Relaxed point defects in CaTe3Sn2 (Cmmm)

Each is one defect in a periodic cell, named by the atoms that it adds and removes. Nearby atoms may have rearranged, and its site needn't be the most stable one. Unless it was free, the lattice is the bulk crystal's, which may come from another functional.

One Ca vacancy (Ca8Sn18Te27), relaxed in r2SCAN:
53
Lattice="-6.806 -9.8345 0 0 -19.669 0 -13.612 -19.669 13.3393" pbc="T T T"
Te -4.477 -22.806 0
Ca -4.455 -19.669 0
Te -4.477 -16.532 0
Te 0 -16.358 0
Te -2.329 -12.971 0
Ca -2.351 -9.835 0
Te -2.329 -6.698 0
Te 0 -3.311 0
Sn -2.278 -22.642 2.074
Sn -2.278 -16.696 2.074
Sn -4.528 -12.807 2.074
Sn -4.528 -6.862 2.074
Te -9.055 -29.504 2.238
Te -6.806 -19.669 2.18
Te -4.557 -9.835 2.238
Sn -6.806 -22.718 2.411
Sn -6.806 -16.62 2.411
Te -9.059 -22.831 4.435
Te -4.553 -22.831 4.435
Ca -9.082 -19.669 4.409
Ca -4.53 -19.669 4.409
Te -9.059 -16.507 4.435
Te -4.553 -16.507 4.435
Ca -6.806 -9.835 4.422
Te -6.806 -26.347 4.488
Te -6.806 -12.991 4.488
Sn -8.931 -32.54 6.67
Te -9.088 -29.504 6.67
Sn -8.931 -26.467 6.67
Sn -11.487 -22.706 6.67
Sn -6.806 -22.699 6.67
Te -11.33 -19.669 6.67
Te -6.806 -19.669 6.67
Sn -11.487 -16.632 6.67
Sn -6.806 -16.639 6.67
Te -13.612 -36.181 8.851
Te -15.865 -32.665 8.905
Te -11.359 -32.665 8.905
Ca -15.888 -29.504 8.93
Ca -11.336 -29.504 8.93
Te -15.865 -26.342 8.905
Te -11.359 -26.342 8.905
Te -13.612 -22.826 8.851
Ca -13.612 -19.669 8.917
Sn -13.612 -32.552 10.928
Sn -13.612 -26.455 10.928
Te -15.861 -39.338 11.102
Te -11.363 -19.669 11.102
Te -13.612 -29.504 11.159
Sn -15.89 -42.311 11.266
Sn -15.89 -36.366 11.266
Sn -18.14 -32.476 11.266
Sn -18.14 -26.531 11.266
